Relaxed structures: V3Ni on amorphous ZrO2

The learned potential PET-MAD made the oxide and the electrode by melting and quenching. DFT then relaxed the atoms toward forces of 0.1 eV/Å.

A periodic stack of oxide and electrode (Ni23O84V70Zr42), relaxed in r2SCAN:
219
Lattice="10.5 0 0 0 10.5 0 0 0 25.1098" pbc="T T T"
Zr 1.925 2.487 0.076
O 0.412 9.306 0.061
Zr 1.905 8.082 0.166
Zr 9.581 0.356 0.265
Zr 9.779 5.483 0.622
Zr 7.425 2.877 0.667
O 3.296 3.974 0.7
O 5.699 9.611 0.849
O 3.64 6.492 0.931
O 3.198 1.109 0.978
O 0.942 6.521 1.128
O 0.727 3.947 1.176
O 6.272 7.01 1.25
O 0.628 1.384 1.483
O 8.344 9.338 1.469
O 5.914 4.322 1.617
O 2.983 9.033 1.557
O 5.975 1.72 1.66
O 8.548 1.425 1.853
O 8.646 4.17 1.899
O 8.928 6.688 2.008
Zr 2.307 5.208 2.093
Zr 4.589 7.892 2.216
Zr 6.89 10.498 2.446
Zr 2.115 0.22 2.544
Zr 7.186 5.776 2.746
Zr 10.169 2.648 2.909
O 0.623 9.28 3
Zr 5.343 2.959 3.153
Zr 9.341 8.314 3.19
O 2.919 6.921 3.386
O 5.52 9.316 3.504
O 3.703 4.386 3.558
O 5.46 6.657 3.646
O 3.765 1.767 3.705
O 1.014 4.256 3.723
O 1.198 1.653 3.982
O 6.292 1.291 4.124
O 8.098 9.725 4.139
O 2.936 9.778 4.116
O 6.613 4.189 4.153
O 7.913 7.049 4.197
O 0.003 7.105 4.47
O 9.236 1.974 4.558
Zr 2.554 3.141 4.83
Zr 1.721 8.181 4.773
Zr 4.431 0.174 5.085
Zr 4.087 6.03 5.155
Zr 6.467 8.081 5.174
Zr 7.788 0.841 5.629
O 4.255 8.139 5.584
O 2.106 6.217 5.741
O 0.628 9.763 5.74
Zr 0.017 5.401 5.776
O 2.83 1.335 6.024
Zr 0.504 1.281 6.126
O 4.042 4.13 6.137
O 6.045 6.212 6.09
O 6.22 9.992 6.051
O 1.014 3.462 6.256
Zr 6.687 4.209 6.337
O 8.69 4.531 6.307
O 6.474 2.165 6.54
O 9.189 1.321 7.099
Ni 8.681 7.73 7.427
V 4.007 8.522 7.448
V 1.133 9.198 7.469
V 2.06 6.888 7.569
V 2.946 0.394 7.673
V 6.478 6.844 7.915
V 6.341 9.401 7.926
V 3.782 4.236 8.125
Ni 9.06 10.014 8.108
V 1.309 3.684 8.2
V 8.671 5.065 8.215
V 5.97 1.931 8.38
V 10.458 6.294 8.377
Ni 5.969 4.557 8.809
V 9.37 1.855 8.947
V 4.212 6.559 8.947
Ni 3.464 2.15 9.06
V 1.143 0.753 9.271
V 8.259 8.091 9.635
V 2.607 8.863 9.646
V 4.505 0.035 9.684
V 0.265 8.386 9.67
V 7.119 0.281 9.805
V 7.621 3.252 9.887
Ni 10.354 3.863 9.895
V 1.964 5.739 9.977
V 5.609 8.36 10.171
V 7.031 6.095 10.444
Ni 9.459 10.377 10.415
V 5.332 2.68 10.74
V 2.359 3.42 10.7
V 9.721 6.004 10.735
V 4.514 5.155 10.871
Ni 3.429 7.245 11.252
V 2.926 1.203 11.412
V 0.246 1.917 11.437
Ni 1.161 9.843 11.458
Ni 8.027 1.517 11.715
Ni 9.685 8.334 11.801
V 5.757 0.471 11.91
Ni 8.675 3.845 11.928
Ni 1.234 7.239 11.957
V 7.255 8.91 12.098
Ni 5.557 7.099 12.3
V 3.539 9.423 12.264
V 0.364 4.633 12.354
V 6.506 4.758 12.465
Ni 2.665 5.329 12.56
V 4.247 3.446 12.73
V 8.414 6.526 12.71
V 9.539 10.457 12.738
V 1.796 2.988 13.295
V 1.463 0.519 13.575
V 6.769 2.653 13.575
V 4.103 1.262 13.718
V 9.767 2.31 13.841
V 3.512 7.323 13.766
V 0.924 8.748 13.824
Ni 5.534 9.136 13.799
V 7.605 0.346 14.042
Ni 8.95 8.451 14.134
V 8.473 4.549 14.303
V 0.202 6.406 14.335
V 6.608 6.871 14.397
V 4.848 5.384 14.596
V 3.306 9.744 14.864
V 2.505 4.94 14.977
V 10.014 0.126 15.262
V 4.402 2.909 15.384
V 5.737 0.419 15.478
V 1.857 1.877 15.466
V 0.162 4.134 15.595
Ni 1.971 7.765 15.708
V 8.109 2.352 15.765
V 8.725 6.41 15.825
V 7.319 8.822 15.774
Ni 6.583 4.336 15.925
V 4.662 8.213 16.01
V 10.106 8.45 16.409
Ni 3.446 6.188 16.739
V 1.701 10.118 16.692
Ni 3.832 0.958 16.754
Ni 8.246 0.255 16.919
V 10.309 1.921 16.904
V 6.364 6.645 16.875
V 2.246 3.655 17.023
V 0.617 6.257 16.984
Ni 6.122 2.159 17.128
Ni 8.693 4.321 17.107
V 4.617 4.236 17.183
V 6.238 9.919 17.746
V 8.221 8.27 18.061
V 10.277 10.196 18.165
O 3 10.44 18.247
O 3.531 7.241 18.375
O 6.298 1.165 18.766
O 6.822 6.793 18.755
O 10.3 1.753 18.988
O 1.982 3.602 18.992
Zr 10.469 4.09 18.973
O 0.741 6.054 18.965
O 8.418 3.677 19.122
O 4.739 4.611 19.109
Zr 1.918 1.44 19.21
Zr 2.915 5.56 19.407
O 5.202 9.404 19.402
Zr 6.701 4.723 19.513
Zr 8.173 1.64 19.562
Zr 3.22 8.78 19.598
O 1.093 9.69 19.59
Zr 0.184 7.861 20.027
O 8.734 8.518 20.072
O 3.688 2.029 20.174
Zr 6.624 8.046 20.389
Zr 5.226 0.77 20.496
O 6.499 2.798 20.664
O 2.1 7.276 20.733
O 7.074 10.344 20.928
O 4.685 7.522 20.983
O 0.186 4.086 21.14
O 7.019 5.876 21.123
O 2.862 4.781 21.344
O 1.51 1.638 21.425
O 3.387 9.884 21.405
O 9.094 1.331 21.533
O 10.058 6.624 21.638
Zr 3.228 2.865 22.045
O 0.167 9.292 22.009
Zr 8.686 9.78 22.045
O 8.315 3.869 22.328
Zr 1.239 5.559 22.349
O 5.013 1.546 22.355
O 7.562 8.023 22.441
Zr 10.079 2.802 22.637
Zr 1.672 10.483 22.617
Zr 8.432 5.966 22.68
Zr 6.45 3.085 22.762
Zr 4.062 8.018 22.777
O 4.665 4.03 23.238
O 1.622 3.607 23.346
O 5.474 9.43 23.427
O 2.363 6.889 23.538
O 3.037 1.52 23.668
O 10.151 5.097 23.728
O 0.491 1.159 23.89
O 5.374 6.906 23.903
O 2.933 9.417 23.946
O 8.285 9.986 24.022
O 6.373 1.755 24.334
O 6.925 4.438 24.398
Zr 4.715 0.497 24.484
O 8.993 2.38 24.564
O 8.41 6.8 24.561
Zr 6.958 8.316 24.657
Zr 4.982 5.172 24.986

A periodic stack of oxide and electrode (Ni23O84V70Zr42), relaxed in r2SCAN:
219
Lattice="10.5 0 0 0 10.5 0 0 0 25.4576" pbc="T T T"
Zr 6.744 8.161 0.039
Zr 4.138 10.211 0.316
Zr 8.057 1.573 0.44
O 0.301 5.104 0.42
Zr 3.678 3.082 0.535
O 7.447 10.114 0.793
O 5.963 6.287 0.853
Zr 9.824 6.648 1.055
O 1.803 2.456 1.228
O 7.111 3.36 1.16
O 5.02 8.604 1.232
O 2.272 9.94 1.214
O 9.722 2.534 1.402
O 4.672 1.276 1.623
O 2.474 7.199 1.617
O 8.093 7.861 1.747
O 10.365 10.424 1.782
O 4.079 4.555 1.856
Zr 4.357 6.825 2.192
O 8.766 5.281 2.323
Zr 8.507 9.658 2.541
O 7.807 1.332 2.591
Zr 0.771 1.705 2.768
Zr 1.746 8.623 2.784
O 10.411 7.53 2.907
Zr 8.153 3.392 3.029
Zr 5.82 1.024 3.406
O 3.681 8.391 3.519
O 6.029 3.072 3.693
O 6.747 9.73 3.653
O 2.509 2.755 3.829
Zr 4.13 4.163 3.854
O 5.375 5.947 3.932
O 10.022 2.795 3.996
O 2.796 5.619 4.033
O 1.521 0.236 4.09
Zr 9.002 6.311 4.087
O 9.33 10.045 4.465
O 4.256 0.502 4.707
O 8.224 4.545 4.733
O 7.694 7.544 4.935
O 1.577 8.294 5.036
O 0.037 5.607 5.205
O 6.886 1.215 5.334
Zr 3.675 9.087 5.441
Zr 2.783 1.715 5.539
Zr 1.974 6.251 5.728
Zr 7.544 9.796 5.651
O 4.29 3.249 5.824
Zr 6.02 6.675 5.771
Zr 0.442 9.951 5.857
Zr 10.175 3.582 5.967
O 5.662 8.869 6.007
O 3.942 6.972 6.115
O 0.705 1.673 6.246
Zr 6.301 2.785 6.548
O 1.791 4.252 6.545
O 2.526 10.313 6.641
O 9.21 9.151 6.737
O 6.368 4.91 6.827
O 8.385 3.205 7.001
Ni 10.079 5.98 7.123
V 3.566 4.056 7.616
V 8.069 5.02 7.888
V 5.484 9.181 7.946
V 3.72 6.958 8.108
Ni 1.154 7.536 8.062
V 9.191 7.846 8.076
Ni 3.45 1.428 8.177
V 0.917 1.498 8.224
Ni 9.3 10.452 8.205
Ni 6.803 0.673 8.26
Ni 6.788 7.449 8.251
V 1.598 5.025 8.457
V 2.955 9.492 8.483
V 8.562 2.266 8.687
V 5.675 5.285 8.832
Ni 5.505 2.619 8.973
V 0.82 9.416 9.487
V 2.943 3.061 9.641
V 4.889 0.255 9.748
V 0.165 3.106 9.723
V 10.045 5.975 9.652
V 7.606 9.553 9.805
V 7.585 4.137 10.149
V 7.814 6.663 10.069
V 5.134 7.924 10.249
V 1.962 7.358 10.295
V 9.888 0.797 10.38
V 3.593 5.524 10.354
V 2.094 0.946 10.51
V 7.039 1.568 10.774
V 9.498 8.482 10.881
Ni 5.064 3.718 11.006
V 1.002 4.806 11.193
V 3.283 9.34 11.36
V 6.078 5.892 11.543
V 4.59 1.397 11.655
V 6.181 9.838 11.775
V 8.952 2.977 11.937
V 0.86 9.746 12.073
V 2.703 3.519 12.263
V 8.653 5.548 12.287
V 0.222 7.034 12.328
V 0.542 2.003 12.355
V 7.58 7.889 12.389
V 8.754 0.177 12.511
V 2.525 6.459 12.63
V 6.632 3.615 12.749
Ni 4.479 5.108 12.948
V 4.818 7.775 12.86
V 2.6 0.771 13.228
V 0.332 4.552 13.541
Ni 4.657 10.147 13.488
V 6.798 1.322 13.631
V 4.364 2.57 13.767
V 9.768 8.754 13.832
V 6.595 6.318 14.205
V 2.538 8.802 14.247
Ni 0.464 0.375 14.312
V 7.016 9.102 14.273
V 9.414 2.348 14.503
V 8.134 4.4 14.6
Ni 2.64 4.604 14.56
Ni 1.537 2.533 14.68
V 9.117 6.7 14.722
V 1.202 6.717 14.878
Ni 5.295 4.441 14.999
V 3.807 6.538 15.007
Ni 8.71 0.199 15.065
Ni 4.981 8.557 15.37
V 4.491 0.53 15.572
V 6.407 2.531 15.82
Ni 0.686 9.06 15.861
V 2.14 0.563 16.008
Ni 3.671 2.86 16.017
V 0.323 4.505 16.008
Ni 8.754 8.572 16.204
V 6.794 10.421 16.401
Ni 6.78 5.445 16.564
Ni 0.163 2.024 16.722
Ni 8.649 3.653 16.761
V 2.625 8.065 16.963
V 2.504 5.294 17.075
V 8.913 5.943 17.1
Ni 4.784 6.829 17.131
V 0.284 7.159 17.192
V 8.236 1.581 17.327
V 4.807 4.469 17.314
V 6.872 7.822 17.268
V 9.936 10.328 17.278
V 4.689 9.456 17.639
V 2.094 2.816 17.684
V 4.986 1.514 17.862
O 1.798 6.686 18.381
O 3.183 9.112 18.783
O 5.218 3.591 18.863
O 9.62 6.397 18.868
O 3.372 1.852 19.035
O 7.47 8.132 18.973
O 10.316 10.221 19.1
Zr 0.579 4.915 19.231
Zr 7.023 10.161 19.247
O 8.17 1.571 19.254
O 1.349 2.982 19.488
Zr 10.18 1.856 19.691
O 5.723 1.265 19.753
Zr 3.289 7.188 19.77
Zr 6.882 3.094 19.961
Zr 3.974 0.132 20.132
Zr 3.512 3.744 20.178
O 9.56 3.695 20.408
O 4.472 5.707 20.372
Zr 8.196 6.782 20.372
O 7.274 4.967 20.692
O 1.991 5.209 20.71
O 1.679 7.931 20.936
Zr 0.371 9.486 20.91
O 2.087 0.195 21.209
O 6.496 7.374 21.304
O 9.297 8.296 21.291
O 7.14 10.11 21.415
O 9.908 0.834 21.506
O 5.239 3.539 21.454
O 4.061 8.579 21.499
O 7.568 2.345 21.9
O 4.617 0.743 22.148
O 2.81 3.006 22.073
Zr 5.588 5.774 22.147
O 9.076 6.015 22.197
Zr 8.79 4.033 22.461
Zr 5.865 8.958 22.514
Zr 8.378 0.47 22.834
Zr 2.637 1.162 22.929
Zr 1.973 4.845 22.906
O 3.546 6.223 22.866
Zr 2.441 8.013 22.865
O 0.228 3.836 23.082
O 0.462 9.23 23.052
Zr 5.588 2.43 23.162
O 6.892 4.572 23.231
O 1.009 6.636 23.318
Zr 9.548 7.62 23.375
O 7.958 8.973 23.625
O 5.912 7.158 23.716
O 6.962 1.352 24.129
O 2.717 9.632 24.149
O 1.246 1.404 24.307
O 5.476 9.57 24.396
O 4.026 1.534 24.51
O 8.738 3.422 24.549
O 9.427 0.63 24.627
O 5.178 3.785 24.714
O 2.399 3.958 24.66
O 8.38 6.507 24.938
Zr 0.329 3.275 25.197
Zr 0.699 10.1 25.191
Zr 6.952 4.839 25.289
O 10.398 8.222 25.328

A periodic stack of oxide and electrode (Ni23O84V70Zr42), relaxed in r2SCAN:
219
Lattice="10.5 0 0 0 10.5 0 0 0 25.8715" pbc="T T T"
O 8.743 3.948 0.018
Zr 3.537 7.946 0.042
Zr 1.831 5.127 0.148
Zr 7.696 2.128 0.243
O 0.501 0.319 0.358
Zr 1.949 1.809 0.473
O 5.832 1.192 0.724
O 4.53 6.12 0.686
O 8.361 0.288 0.877
O 6.347 3.835 0.88
O 7.871 6.24 1.231
O 1.99 6.896 1.279
O 6.605 8.666 1.276
O 2.587 3.667 1.51
Zr 4.704 2.957 1.617
O 3.318 0.826 1.718
O 0.357 4.806 1.712
O 9.365 8.673 1.862
Zr 8.896 4.651 2.146
O 4.001 8.349 2.145
Zr 5.176 10.122 2.109
Zr 9.82 0.315 2.239
O 8.608 2.475 2.263
O 0.887 1.777 2.441
Zr 7.642 7.81 2.846
Zr 4.096 6.384 2.933
Zr 0.556 7.452 2.888
O 0.961 9.506 2.976
O 5.372 1.753 3.086
O 4.5 4.322 3.214
O 9.342 6.503 3.246
Zr 1.479 3.838 3.312
O 6.111 6.568 3.259
Zr 2.277 0.508 3.541
O 6.699 9.69 3.478
O 2.06 5.879 3.719
O 10.155 3.819 3.989
O 7.55 4.366 3.998
O 2.79 2.476 4.15
O 9.107 0.527 4.173
O 4.003 10.217 4.16
Zr 8.536 2.593 4.476
Zr 4.834 2.687 4.775
O 4.244 6.689 4.971
O 0.56 7.509 5.034
O 7.706 7.886 5.002
Zr 6.556 5.845 5.166
O 6.822 1.661 5.254
Zr 7.27 10.169 5.318
O 1.703 0.294 5.512
Zr 2.357 6.522 5.801
O 5.52 4.272 5.882
O 9.591 2.276 6.22
O 2.847 4.531 6.345
Zr 9.396 7.484 6.267
Zr 3.633 10.137 6.272
O 4.229 1.668 6.443
O 8.233 5.746 6.43
O 5.672 9.677 6.506
Zr 0.062 0.569 6.627
O 2.603 8.352 6.607
O 8.935 9.68 6.58
V 4.516 4.72 7.463
Ni 10.302 3.032 7.788
V 1.856 4.183 7.859
Ni 10.286 5.529 7.931
Ni 5.516 7.033 7.878
V 4.253 2.232 8.24
V 7.593 5.566 8.222
V 2.136 8.336 8.419
V 5.909 9.627 8.419
V 8.637 9.57 8.593
Ni 3.063 10.446 8.643
Ni 6.24 3.61 8.753
Ni 3.371 6.296 8.781
Ni 0.68 10.169 8.953
V 10.086 7.905 9.093
V 1.821 1.931 9.387
V 9.665 1.635 9.53
V 7.277 7.527 9.503
V 1.268 6.115 9.645
V 7.115 1.129 9.735
V 4.325 8.452 9.846
V 3.343 3.962 9.866
V 5.411 5.776 9.885
Ni 0.38 3.875 9.993
V 8.361 3.628 10.122
Ni 9.3 5.846 10.077
V 4.593 0.678 10.243
Ni 2.211 0.002 10.844
V 5.792 3.08 10.864
V 6.645 9.564 10.912
V 9.905 10.285 11.082
Ni 8.865 8.11 11.182
V 1.258 8.39 11.193
V 3.087 6.71 11.403
V 7.434 5.545 11.468
Ni 0.705 1.844 11.598
V 5.654 7.533 11.845
V 8.362 1.62 11.937
V 3.305 1.992 11.945
V 1.863 4.4 11.878
V 4.711 4.848 11.995
V 10.434 6.406 12.117
V 9.852 3.721 12.271
V 3.871 9.398 12.343
V 5.749 1.029 12.43
V 7.148 3.484 12.908
V 8.02 10.045 12.984
Ni 10.16 8.797 13.164
V 1.655 10.401 13.204
V 7.823 7.603 13.259
V 1.828 7.455 13.488
Ni 6.218 5.6 13.72
V 1.702 2.56 13.795
Ni 8.634 5.403 13.802
V 10.099 0.9 13.886
Ni 3.064 5.107 13.889
V 4.8 3.337 14.033
V 4.451 7.086 14.036
V 5.699 9.414 14.158
V 3.925 0.994 14.259
V 0.647 4.872 14.312
V 6.93 1.591 14.534
V 9.045 3.065 14.557
V 10.126 6.927 14.908
Ni 3.159 9.113 14.889
V 8.583 9.295 15.181
V 7.101 7.138 15.439
V 7.003 4.25 15.523
V 0.699 9.01 15.461
V 2.708 3.384 15.747
V 1.587 0.727 15.895
V 2.428 6.554 15.866
Ni 0.271 2.72 15.95
V 4.745 5.399 16.043
Ni 9.392 0.683 16.229
V 6.628 10.444 16.216
Ni 8.861 5.327 16.322
V 5.156 2.704 16.404
V 4.152 0.372 16.536
V 4.947 8.101 16.484
V 7.962 2.454 16.897
V 0.581 4.9 16.851
Ni 9.271 7.662 16.962
V 2.497 8.842 17.277
V 6.711 6.492 17.585
V 7.553 8.963 17.647
V 2.937 4.616 17.686
V 0.278 9.854 17.827
V 0.875 7.056 17.869
V 3.438 2.134 18.088
Ni 1.148 2.559 18.109
Ni 4.359 9.546 18.427
V 3.912 6.86 18.459
O 7.661 2.452 18.798
Zr 6.217 0.965 19.015
O 5.713 6.256 19.222
O 7.486 9.809 19.332
O 3.126 5.247 19.483
O 4.625 2.22 19.694
Zr 4.976 4.353 19.67
O 0.866 6.846 19.72
O 0.3 9.851 19.792
O 0.206 2.712 19.857
Zr 1.009 4.747 20.012
O 8.016 7.488 19.96
Zr 5.99 8.185 20.091
O 5.035 10.068 20.159
Zr 2.078 8.462 20.33
O 9.462 4.894 20.385
Zr 8.63 3.007 20.475
O 3.889 7.505 20.692
Zr 9.003 9.252 20.743
O 6.904 4.36 20.83
O 9.039 1.027 21.045
Zr 0.776 1.127 21.209
O 2.51 2.264 21.329
O 2.43 10.266 21.293
Zr 8.133 6.101 21.447
Zr 4.141 0.945 21.465
O 6.411 1.648 21.509
O 4.486 4.627 21.746
O 1.814 4.914 21.925
O 6.302 7.127 21.947
O 9.499 7.682 21.922
O 7.404 9.545 21.989
O 1.79 7.502 22.276
Zr 3.491 6.326 22.475
O 8.274 3.098 22.564
O 10.435 10.282 22.637
O 0.465 2.626 22.721
Zr 6.066 3.493 22.668
Zr 7.911 0.94 22.94
O 4.822 10.243 23.043
O 4.28 2.359 23.071
Zr 2.385 3.334 23.143
O 9.259 5.502 23.056
Zr 6.077 8.587 23.403
Zr 0.149 7.056 23.49
O 6.422 4.883 23.997
O 4.378 7.456 23.968
Zr 9.717 3.729 24.102
O 6.517 2.046 24.229
O 2.934 5.146 24.224
Zr 0.868 10.022 24.427
O 2.444 0.814 24.488
O 7.199 10.052 24.451
O 9.053 1.714 24.561
O 9.798 8.51 24.652
Zr 4.745 0.963 24.76
O 7.067 7.463 24.785
O 1.875 8.345 24.804
O 0.272 5.638 24.923
O 1.165 3.269 25.065
O 3.83 2.585 25.613
Zr 6.404 5.711 25.783
Zr 8.167 8.901 25.842
O 4.508 9.653 25.784

A periodic stack of oxide and electrode (Ni23O84V70Zr42), relaxed in r2SCAN:
219
Lattice="10.5 0 0 0 10.5 0 0 0 25.5744" pbc="T T T"
O 5.24 8.576 0.19
Zr 9.116 8.681 0.193
O 2.877 10.421 0.223
Zr 3.918 6.962 0.327
Zr 10.194 3.647 0.433
Zr 7.168 5.339 0.362
O 8.794 1.945 0.464
O 1.445 2.295 0.686
Zr 6.712 1.99 0.835
O 2.284 7.91 1.031
O 0.298 10.089 0.997
O 1.04 4.881 1.114
O 7.655 7.352 1.087
O 5.425 6.056 1.345
O 5.736 0.264 1.4
O 10.118 7.526 1.551
O 3.433 3.613 1.672
O 8.773 4.956 1.718
O 8.213 9.737 1.706
O 6.489 3.85 1.933
Zr 6.237 8.877 1.991
Zr 2.239 9.715 2.129
Zr 1.226 6.49 2.192
Zr 9.498 0.804 2.357
O 10.08 2.861 2.54
O 7.599 1.744 2.727
O 3.225 6.115 2.727
Zr 4.729 4.67 2.797
O 3.408 0.797 2.941
Zr 2.265 2.459 2.92
Zr 8.679 6.861 2.984
O 4.21 8.86 2.956
O 0.963 0.642 3.196
Zr 8.274 3.609 3.221
O 6.762 7.616 3.505
O 0.078 6.157 3.786
O 1.748 8.199 3.772
O 4.012 3.222 4.06
O 8.076 5.372 4.24
O 9.193 0.851 4.412
O 6.487 10.175 4.368
Zr 3.56 7.193 4.492
O 8.991 8.101 4.617
Zr 4.347 10.459 4.622
O 4.873 5.568 4.667
O 1.534 2.888 4.761
O 7.09 3.272 5.052
Zr 0.512 1.127 5.37
Zr 0.353 7.622 5.407
Zr 7.024 8.391 5.403
O 4.858 8.461 5.376
Zr 7.393 1.211 5.5
O 2.53 0.148 5.557
O 5.178 1.579 5.685
O 2.141 6.255 5.805
O 9.792 3.196 5.903
Zr 4.931 3.748 5.87
O 0.304 9.633 5.993
Zr 1.168 4.277 6.341
Zr 8.276 4.758 6.265
O 10.126 5.812 6.458
O 7.501 6.761 6.729
O 8.063 9.636 6.722
O 3.202 3.656 6.948
Ni 4.309 8.94 7.084
V 1.923 9.666 7.208
O 5.298 5.439 7.325
V 4.958 0.86 7.47
V 2.291 7.149 7.545
V 9.336 2.329 7.588
V 9.804 10.159 7.619
V 8.274 8.031 8.049
Ni 6.74 2.769 8.096
V 7.166 0.132 8.213
V 4.633 6.938 8.304
V 10.107 6.113 8.412
V 6.875 5.876 8.567
V 2.661 2.981 8.726
V 0.564 1.308 8.849
V 4.636 4.34 8.781
Ni 3.038 0.597 8.927
Ni 8.437 4.154 8.913
V 0.278 3.764 9.122
V 0.462 8.052 9.109
Ni 5.027 9.672 9.171
Ni 3.099 8.488 9.362
V 5.193 1.828 9.604
V 2.241 5.686 9.606
V 6.681 8.241 9.755
V 8.313 1.783 9.911
V 9.038 9.902 10.046
V 1.343 9.958 10.212
Ni 8.836 7.372 10.271
V 6.494 4.057 10.543
V 4.608 6.216 10.565
Ni 6.649 0.037 10.696
V 8.902 5.144 10.881
V 3.868 3.681 11.118
Ni 0.379 6.309 11.12
V 2.384 1.704 11.152
V 4.109 0.053 11.31
V 0.967 3.632 11.328
V 2.285 7.876 11.379
Ni 6.8 6.402 11.477
V 10.473 0.99 11.64
V 5.126 8.469 11.739
Ni 6.202 2.13 11.815
Ni 8.721 3.026 11.796
V 10.2 8.797 11.869
Ni 7.622 8.72 11.952
V 2.441 5.672 12.321
V 8.349 0.526 12.549
Ni 8.871 6.896 12.703
V 2.211 9.999 12.841
V 5.152 4.863 13.011
V 4.199 1.782 13.227
V 7.726 4.806 13.198
V 10.375 4.9 13.333
Ni 3.677 7.502 13.299
V 6.343 10.343 13.306
V 2.567 3.805 13.397
Ni 1.446 1.694 13.453
V 0.666 7.576 13.657
V 9.739 2.42 13.787
V 6.403 7.369 13.868
V 6.85 2.729 14.008
V 4.45 9.606 14.165
V 8.542 8.908 14.319
V 0.115 10.197 14.385
V 3.55 5.912 14.919
V 8.745 6.326 15.066
V 7.985 0.984 15.2
V 6.336 5.224 15.248
V 0.898 5.677 15.221
V 2.701 0.801 15.341
Ni 5.409 1.092 15.271
V 4.411 3.458 15.325
V 2.397 8.577 15.267
V 1.476 3.194 15.491
V 8.949 3.82 15.483
V 6.572 9.317 15.941
Ni 4.867 7.565 16.038
V 10.214 8.103 16.046
Ni 10.404 1.553 16.099
Ni 6.61 2.999 16.479
Ni 2.819 4.622 16.751
V 4.247 9.881 16.901
V 1.002 10.127 16.951
V 1.736 6.926 17.111
V 8.992 10.03 17.057
V 4.373 1.967 17.208
Ni 9.782 5.898 17.167
V 7.295 7.031 17.178
Ni 6.583 0.791 17.322
V 0.408 3.935 17.324
V 4.937 5.644 17.293
V 7.695 4.781 17.517
V 8.617 1.987 17.596
O 4.089 9.521 18.71
O 1.139 10.294 18.829
O 1.592 7.407 18.912
O 8.815 9.682 18.989
O 3.848 2.311 19.102
O 0.988 3.733 19.143
O 7.703 7.352 19.066
Zr 3.011 4.129 19.248
O 4.324 5.798 19.247
Zr 9.915 7.732 19.232
Zr 6.652 9.375 19.343
O 7.701 4.505 19.405
Zr 2.875 0.539 19.481
O 8.874 2.124 19.545
Zr 3.457 7.779 19.717
Zr 9.68 4.409 19.856
Zr 10.118 0.486 20.168
Zr 6.807 2.406 20.208
Zr 6.317 5.982 20.2
O 5.449 7.924 20.212
O 6.212 0.545 20.364
O 10.006 6.234 20.68
O 1.358 1.464 20.841
O 5.678 3.962 20.81
O 10.315 9.025 20.921
O 3.112 9.612 20.902
O 2.641 4.191 21.299
O 2.69 7.158 21.553
O 7.444 8.53 21.717
O 10.014 3.728 21.761
O 9.114 0.614 21.995
O 7.801 5.525 22.081
O 5.249 6.14 22.075
O 7.349 2.629 22.245
Zr 1.309 2.971 22.294
Zr 9.171 9.081 22.627
Zr 2.871 8.885 22.705
Zr 6.271 4.338 22.916
Zr 3.213 5.566 22.895
Zr 9.768 5.619 22.894
Zr 6.134 7.874 23.168
O 4.785 9.586 23.25
O 1.265 4.871 23.345
O 4.331 3.907 23.413
O 1.334 9.818 23.414
O 10.038 7.498 23.593
Zr 8.41 1.639 23.712
O 2.372 1.965 23.767
O 3.71 7.399 23.892
O 10.372 2.382 24.075
O 7.694 8.5 24.249
O 6.275 6.114 24.331
O 9.469 10.315 24.402
O 6.796 0.805 24.599
O 9.154 4.96 24.718
O 6.964 3.543 24.832
Zr 0.98 0.659 24.856
Zr 4.83 0.045 25.091
O 3.214 5.292 25.094
Zr 3.201 3.246 25.203
O 4.742 2.082 25.522
